Relaxed surfaces of Sc6Cu2O (P21/c)

Miller indices refer to the conventional cell with roughly a = 6.1 Å, b = 6.3 Å, c = 10.6 Å, beta = 124.4°. A slab's termination, or an adsorbate's site, needn't be the most stable one. Unless it was free, the lattice is the bulk crystal's, which may come from another functional.

A (10-4) slab with H added as an adsorbate (16 Cu, 1 H, 8 O and 48 Sc atoms), relaxed in r2SCAN with the first 36 atoms held:
73
Lattice="6.2117 0 0 0 20.1584 0 0 0 24.1436" pbc="T T F"
Sc 6.187 3.569 6.395
Sc 3.131 13.648 6.395
Cu 3.556 2.742 6.523
Cu 5.762 12.821 6.523
Sc 4.925 7.514 6.666
Sc 4.392 17.594 6.666
Sc 1.784 8.031 6.847
Sc 1.322 18.11 6.847
O 6.199 9.282 6.95
O 3.119 19.361 6.95
Sc 4.96 0.464 6.978
Sc 4.357 10.543 6.978
Sc 2.956 5.082 7.247
Sc 0.15 15.161 7.247
Sc 1.924 0.989 7.323
Sc 1.182 11.069 7.323
Cu 0.328 5.775 7.652
Cu 2.778 15.854 7.652
Cu 3.434 8.21 8.828
Cu 5.884 18.29 8.828
Sc 4.413 2.885 9.088
Sc 4.905 12.964 9.088
Sc 6.095 8.954 9.183
Sc 3.223 19.034 9.183
Sc 1.337 3.347 9.343
Sc 1.769 13.426 9.343
O 3.114 4.683 9.5
O 6.204 14.762 9.5
Sc 4.87 5.996 9.624
Sc 4.448 16.075 9.624
Sc 1.81 6.434 9.84
Sc 1.296 16.513 9.84
Sc 0.12 0.388 9.925
Sc 2.986 10.467 9.925
Cu 2.776 1.163 10.246
Cu 0.33 11.242 10.246
Cu 5.866 3.478 11.405
Cu 3.435 13.562 11.398
Sc 3.237 4.252 11.711
Sc 6.093 14.339 11.718
Sc 4.411 8.298 11.802
Sc 4.94 18.369 11.8
Sc 1.353 8.722 12.02
Sc 1.783 18.823 12.032
O 3.103 10.044 12.143
O 0.007 20.134 12.153
Sc 4.415 1.276 12.331
Sc 4.877 11.383 12.297
Sc 1.281 1.785 12.545
Sc 0.11 5.769 12.455
Sc 2.995 15.854 12.459
Sc 1.799 11.836 12.555
Cu 2.795 6.506 12.819
Cu 0.347 16.593 12.813
Cu 5.895 8.953 13.988
Cu 3.466 18.977 13.98
Sc 5.04 3.64 14.335
Sc 4.286 13.728 14.32
Sc 3.266 9.652 14.395
Sc 6.122 19.736 14.421
Sc 1.839 4.195 14.626
O 0.018 5.446 14.686
Sc 1.252 14.258 14.658
O 3.102 15.511 14.686
Sc 4.451 6.706 14.795
Sc 4.901 16.763 14.788
Sc 1.305 7.212 14.97
Sc 1.834 17.273 14.98
Cu 2.649 11.983 15.126
Cu 0.469 1.905 15.231
Sc 2.931 0.943 15.26
Sc 0.025 11.154 15.251
H 0.983 0.491 16.02

A (10-4) slab with CO added as an adsorbate (1 C, 16 Cu, 9 O and 48 Sc atoms), relaxed in r2SCAN with the first 36 atoms held:
74
Lattice="6.2117 0 0 0 20.1584 0 0 0 24.1436" pbc="T T F"
Sc 6.187 3.569 6.395
Sc 3.131 13.648 6.395
Cu 3.556 2.742 6.523
Cu 5.762 12.821 6.523
Sc 4.925 7.514 6.666
Sc 4.392 17.594 6.666
Sc 1.784 8.031 6.847
Sc 1.322 18.11 6.847
O 6.199 9.282 6.95
O 3.119 19.361 6.95
Sc 4.96 0.464 6.978
Sc 4.357 10.543 6.978
Sc 2.956 5.082 7.247
Sc 0.15 15.161 7.247
Sc 1.924 0.989 7.323
Sc 1.182 11.069 7.323
Cu 0.328 5.775 7.652
Cu 2.778 15.854 7.652
Cu 3.434 8.21 8.828
Cu 5.884 18.29 8.828
Sc 4.413 2.885 9.088
Sc 4.905 12.964 9.088
Sc 6.095 8.954 9.183
Sc 3.223 19.034 9.183
Sc 1.337 3.347 9.343
Sc 1.769 13.426 9.343
O 3.114 4.683 9.5
O 6.204 14.762 9.5
Sc 4.87 5.996 9.624
Sc 4.448 16.075 9.624
Sc 1.81 6.434 9.84
Sc 1.296 16.513 9.84
Sc 0.12 0.388 9.925
Sc 2.986 10.467 9.925
Cu 2.776 1.163 10.246
Cu 0.33 11.242 10.246
Cu 5.905 3.447 11.393
Cu 3.438 13.572 11.383
Sc 3.256 4.243 11.706
Sc 6.081 14.345 11.718
Sc 4.396 8.295 11.814
Sc 4.893 18.378 11.801
Sc 1.744 18.781 12.006
Sc 1.303 8.756 12.057
O 0 20.102 12.143
O 3.088 10.059 12.159
Sc 4.889 11.387 12.287
Sc 4.489 1.334 12.366
Sc 0.092 5.755 12.426
Sc 1.357 1.697 12.53
Sc 1.805 11.87 12.55
Sc 2.972 15.844 12.464
Cu 2.735 6.536 12.697
Cu 0.306 16.597 12.817
Cu 5.845 8.953 14.035
Cu 3.403 19.005 13.982
Sc 4.251 13.714 14.312
Sc 3.285 9.716 14.368
Sc 6.066 19.651 14.398
O 0 5.457 14.541
Sc 4.911 3.723 14.591
Sc 1.835 4.201 14.603
Sc 1.215 14.261 14.662
O 3.065 15.499 14.696
Sc 4.356 6.571 14.832
Sc 4.869 16.753 14.799
Cu 0.379 1.852 15.002
Sc 1.255 7.101 14.975
Sc 1.799 17.27 14.986
Sc 3.012 1.03 15.231
Cu 2.608 11.99 15.154
Sc 0.003 11.172 15.257
C 3.556 4.773 15.725
O 2.591 5.792 15.874

A (10-4) slab with CO added as an adsorbate (1 C, 16 Cu, 9 O and 48 Sc atoms), relaxed in r2SCAN with the first 36 atoms held:
74
Lattice="6.2117 0 0 0 20.1584 0 0 0 24.1436" pbc="T T F"
Sc 6.187 3.569 6.395
Sc 3.131 13.648 6.395
Cu 3.556 2.742 6.523
Cu 5.762 12.821 6.523
Sc 4.925 7.514 6.666
Sc 4.392 17.594 6.666
Sc 1.784 8.031 6.847
Sc 1.322 18.11 6.847
O 6.199 9.282 6.95
O 3.119 19.361 6.95
Sc 4.96 0.464 6.978
Sc 4.357 10.543 6.978
Sc 2.956 5.082 7.247
Sc 0.15 15.161 7.247
Sc 1.924 0.989 7.323
Sc 1.182 11.069 7.323
Cu 0.328 5.775 7.652
Cu 2.778 15.854 7.652
Cu 3.434 8.21 8.828
Cu 5.884 18.29 8.828
Sc 4.413 2.885 9.088
Sc 4.905 12.964 9.088
Sc 6.095 8.954 9.183
Sc 3.223 19.034 9.183
Sc 1.337 3.347 9.343
Sc 1.769 13.426 9.343
O 3.114 4.683 9.5
O 6.204 14.762 9.5
Sc 4.87 5.996 9.624
Sc 4.448 16.075 9.624
Sc 1.81 6.434 9.84
Sc 1.296 16.513 9.84
Sc 0.12 0.388 9.925
Sc 2.986 10.467 9.925
Cu 2.776 1.163 10.246
Cu 0.33 11.242 10.246
Cu 5.89 3.518 11.385
Cu 3.406 13.561 11.418
Sc 6.164 14.282 11.649
Sc 3.232 4.282 11.713
Sc 4.418 8.317 11.808
Sc 4.851 18.422 11.865
Sc 1.355 8.704 11.997
O 3.096 10.025 12.131
Sc 1.712 18.794 12.066
O 6.198 0.002 12.173
Sc 4.432 1.357 12.285
Sc 4.809 11.449 12.386
Sc 3.056 15.871 12.422
Sc 1.327 1.796 12.544
Sc 0.118 5.792 12.46
Sc 1.742 11.757 12.504
Cu 2.796 6.529 12.819
Cu 0.139 16.538 12.842
Cu 5.918 8.98 13.982
Cu 3.298 19.176 14.043
Sc 5.046 3.692 14.315
Sc 3.206 9.617 14.404
Sc 4.777 14.125 14.446
Sc 6.063 19.909 14.37
Sc 1.604 14.134 14.615
O 3.149 15.612 14.62
Sc 1.878 4.223 14.657
O 0.019 5.468 14.691
Sc 4.436 6.74 14.8
Cu 3.269 12.05 14.816
Sc 4.677 17.051 14.915
Sc 1.295 7.227 14.977
Sc 1.641 17.118 14.96
Cu 0.495 1.994 15.164
Sc 0.064 11.179 15.187
Sc 3.126 1.207 15.295
C 0.077 15.53 15.369
O 0.039 16.742 16.149

A (10-4) slab with O added as an adsorbate (16 Cu, 9 O and 48 Sc atoms), relaxed in r2SCAN with the first 36 atoms held:
73
Lattice="6.2117 0 0 0 20.1584 0 0 0 24.1436" pbc="T T F"
Sc 6.187 3.569 6.395
Sc 3.131 13.648 6.395
Cu 3.556 2.742 6.523
Cu 5.762 12.821 6.523
Sc 4.925 7.514 6.666
Sc 4.392 17.594 6.666
Sc 1.784 8.031 6.847
Sc 1.322 18.11 6.847
O 6.199 9.282 6.95
O 3.119 19.361 6.95
Sc 4.96 0.464 6.978
Sc 4.357 10.543 6.978
Sc 2.956 5.082 7.247
Sc 0.15 15.161 7.247
Sc 1.924 0.989 7.323
Sc 1.182 11.069 7.323
Cu 0.328 5.775 7.652
Cu 2.778 15.854 7.652
Cu 3.434 8.21 8.828
Cu 5.884 18.29 8.828
Sc 4.413 2.885 9.088
Sc 4.905 12.964 9.088
Sc 6.095 8.954 9.183
Sc 3.223 19.034 9.183
Sc 1.337 3.347 9.343
Sc 1.769 13.426 9.343
O 3.114 4.683 9.5
O 6.204 14.762 9.5
Sc 4.87 5.996 9.624
Sc 4.448 16.075 9.624
Sc 1.81 6.434 9.84
Sc 1.296 16.513 9.84
Sc 0.12 0.388 9.925
Sc 2.986 10.467 9.925
Cu 2.776 1.163 10.246
Cu 0.33 11.242 10.246
Cu 5.889 3.498 11.409
Cu 3.401 13.613 11.433
Sc 3.217 4.26 11.71
Sc 6.132 14.313 11.671
Sc 4.428 8.322 11.818
Sc 4.89 18.397 11.837
Sc 1.366 8.715 12.006
Sc 1.716 18.807 12.017
O 3.101 10.048 12.135
O 6.204 20.152 12.157
Sc 4.449 1.315 12.309
Sc 4.832 11.432 12.337
Sc 0.12 5.794 12.455
Sc 1.756 11.8 12.51
Sc 3.006 15.923 12.478
Sc 1.32 1.758 12.559
Cu 2.811 6.515 12.816
Cu 0.211 16.526 12.835
Cu 5.933 9.029 13.987
Cu 3.341 19.117 13.976
Sc 5.003 3.728 14.31
Sc 4.513 13.948 14.323
Sc 3.222 9.659 14.407
Sc 6.092 19.723 14.459
Sc 1.442 14.191 14.599
Sc 1.846 4.219 14.666
O 0.015 5.494 14.687
O 3.127 15.586 14.69
Sc 4.447 6.772 14.797
Cu 2.947 12.047 14.944
Sc 4.82 17.033 14.927
Sc 1.306 7.244 14.963
Sc 1.706 17.307 14.978
Cu 0.404 1.962 15.095
Sc 3.108 1.175 15.222
Sc 0.051 11.248 15.227
O 0.072 18.143 15.706

A (10-4) slab with O added as an adsorbate (16 Cu, 9 O and 48 Sc atoms), relaxed in r2SCAN with the first 36 atoms held:
73
Lattice="6.2117 0 0 0 20.1584 0 0 0 24.1436" pbc="T T F"
Sc 6.187 3.569 6.395
Sc 3.131 13.648 6.395
Cu 3.556 2.742 6.523
Cu 5.762 12.821 6.523
Sc 4.925 7.514 6.666
Sc 4.392 17.594 6.666
Sc 1.784 8.031 6.847
Sc 1.322 18.11 6.847
O 6.199 9.282 6.95
O 3.119 19.361 6.95
Sc 4.96 0.464 6.978
Sc 4.357 10.543 6.978
Sc 2.956 5.082 7.247
Sc 0.15 15.161 7.247
Sc 1.924 0.989 7.323
Sc 1.182 11.069 7.323
Cu 0.328 5.775 7.652
Cu 2.778 15.854 7.652
Cu 3.434 8.21 8.828
Cu 5.884 18.29 8.828
Sc 4.413 2.885 9.088
Sc 4.905 12.964 9.088
Sc 6.095 8.954 9.183
Sc 3.223 19.034 9.183
Sc 1.337 3.347 9.343
Sc 1.769 13.426 9.343
O 3.114 4.683 9.5
O 6.204 14.762 9.5
Sc 4.87 5.996 9.624
Sc 4.448 16.075 9.624
Sc 1.81 6.434 9.84
Sc 1.296 16.513 9.84
Sc 0.12 0.388 9.925
Sc 2.986 10.467 9.925
Cu 2.776 1.163 10.246
Cu 0.33 11.242 10.246
Cu 5.886 3.477 11.399
Cu 3.433 13.544 11.394
Sc 3.231 4.257 11.722
Sc 6.056 14.352 11.723
Sc 4.383 8.284 11.781
Sc 4.939 18.346 11.795
Sc 1.324 8.733 12.017
Sc 1.794 18.832 11.985
O 3.09 10.038 12.146
O 0.019 20.119 12.13
Sc 4.448 1.28 12.296
Sc 4.856 11.392 12.328
Sc 0.116 5.767 12.469
Sc 2.989 15.822 12.468
Sc 1.307 1.755 12.565
Sc 1.782 11.84 12.565
Cu 2.763 6.517 12.819
Cu 0.394 16.634 12.805
Cu 3.474 19.088 13.943
Cu 5.835 8.826 13.962
Sc 5.057 3.617 14.315
Sc 3.245 9.6 14.378
Sc 6.049 19.666 14.387
Sc 4.253 13.718 14.51
Sc 1.876 4.169 14.663
O 0.022 5.402 14.701
Sc 1.16 14.325 14.679
O 3.052 15.541 14.678
Sc 4.415 6.638 14.808
Sc 5.005 16.591 14.846
Sc 1.94 17.371 14.918
Sc 1.28 7.182 14.993
Cu 0.467 1.86 15.132
Cu 2.56 11.948 15.115
Sc 0.078 10.959 15.212
Sc 3.109 1.08 15.263
O 5.659 14.776 15.508

A (10-4) slab with O2H added as an adsorbate (16 Cu, 1 H, 10 O and 48 Sc atoms), relaxed in r2SCAN with the first 36 atoms held:
75
Lattice="6.2117 0 0 0 20.1584 0 0 0 24.1436" pbc="T T F"
Sc 6.187 3.569 6.395
Sc 3.131 13.648 6.395
Cu 3.556 2.742 6.523
Cu 5.762 12.821 6.523
Sc 4.925 7.514 6.666
Sc 4.392 17.594 6.666
Sc 1.784 8.031 6.847
Sc 1.322 18.11 6.847
O 6.199 9.282 6.95
O 3.119 19.361 6.95
Sc 4.96 0.464 6.978
Sc 4.357 10.543 6.978
Sc 2.956 5.082 7.247
Sc 0.15 15.161 7.247
Sc 1.924 0.989 7.323
Sc 1.182 11.069 7.323
Cu 0.328 5.775 7.652
Cu 2.778 15.854 7.652
Cu 3.434 8.21 8.828
Cu 5.884 18.29 8.828
Sc 4.413 2.885 9.088
Sc 4.905 12.964 9.088
Sc 6.095 8.954 9.183
Sc 3.223 19.034 9.183
Sc 1.337 3.347 9.343
Sc 1.769 13.426 9.343
O 3.114 4.683 9.5
O 6.204 14.762 9.5
Sc 4.87 5.996 9.624
Sc 4.448 16.075 9.624
Sc 1.81 6.434 9.84
Sc 1.296 16.513 9.84
Sc 0.12 0.388 9.925
Sc 2.986 10.467 9.925
Cu 2.776 1.163 10.246
Cu 0.33 11.242 10.246
Cu 5.894 3.524 11.407
Cu 3.435 13.579 11.393
Sc 3.222 4.288 11.711
Sc 6.091 14.341 11.715
Sc 4.384 8.275 11.807
Sc 4.909 18.381 11.797
Sc 1.756 18.817 12.014
Sc 1.334 8.741 12.062
O 0.004 20.132 12.135
O 3.095 10.039 12.15
Sc 4.443 1.312 12.275
Sc 4.88 11.372 12.277
Sc 1.315 1.767 12.548
Sc 0.109 5.831 12.503
Sc 2.981 15.87 12.458
Sc 1.811 11.855 12.557
Cu 0.314 16.601 12.817
Cu 2.815 6.509 12.972
Cu 5.864 8.99 14.002
Cu 3.428 19.051 13.983
Sc 5.035 3.647 14.253
Sc 4.258 13.759 14.291
Sc 3.296 9.631 14.384
Sc 6.045 19.738 14.382
Sc 1.878 4.227 14.625
O 0.04 5.347 14.578
Sc 1.225 14.308 14.663
O 3.072 15.548 14.695
Sc 4.882 16.788 14.803
Sc 1.812 17.322 14.977
Cu 0.462 1.91 15.115
Sc 4.48 6.666 15.083
Cu 2.661 11.988 15.102
Sc 3.097 1.105 15.238
Sc 6.172 11.283 15.191
Sc 1.157 7.222 15.276
O 5.89 6.822 16.66
H 5.954 8.738 16.708
O 0.299 8.049 17.168

A (11-1) slab (12 Cu, 6 O and 36 Sc atoms), relaxed in r2SCAN with the first 18 atoms held:
54
Lattice="8.6552 0 0 -0.0561 8.7466 0 0 0 26.5352" pbc="T T F"
Cu 6.711 2.241 11.776
Cu 2.193 2.273 11.972
Sc 4.906 4.927 12.036
Sc 0.046 0.551 12.051
Sc 0.018 3.962 12.075
Cu 2.731 6.616 12.139
Sc 4.878 8.338 12.061
Cu 6.868 6.649 12.336
Sc 0.724 6.608 13.677
Sc 5.235 2.235 13.828
Sc 2.563 0.566 13.934
Sc 2.517 3.978 13.942
O 4.719 0.086 14.218
O 0.363 4.459 14.218
Sc 6.865 4.941 14.495
Sc 6.819 8.352 14.503
Sc 4.147 6.683 14.609
Sc 0.003 2.31 14.76
Sc 4.217 0.416 7.632
Sc 4.278 4.121 7.728
Sc 0.534 4.784 7.666
Sc 0.446 8.483 7.755
Cu 6.684 2.256 7.926
Cu 7 6.555 8.073
Cu 2.538 2.264 8.154
Cu 2.36 6.656 8.23
Sc 4.757 6.614 9.387
Sc 0.543 2.233 9.531
Sc 6.731 0.38 9.662
Sc 6.727 4.145 9.663
O 0.243 0.049 9.917
O 4.574 4.439 9.899
Sc 2.399 4.779 10.166
Sc 2.37 8.51 10.185
Sc 8.514 6.651 10.301
Sc 4.261 2.297 10.36
Cu 2.508 2.272 16.113
Cu 6.641 2.285 16.303
Sc 4.489 0.566 16.384
Sc 4.468 4.011 16.364
Sc 0.729 4.925 16.375
Sc 0.709 8.384 16.35
Cu 7.217 6.633 16.491
Cu 2.701 6.661 16.699
Sc 5.24 6.606 18.062
Sc 7.051 0.568 18.247
Sc 1.111 2.235 18.238
Sc 6.963 3.996 18.249
O 0.556 0.101 18.49
O 4.833 4.456 18.506
Sc 2.694 5.007 18.8
Sc 2.626 8.317 18.81
Sc 4.406 2.358 18.948
Sc -0.022 6.752 18.885
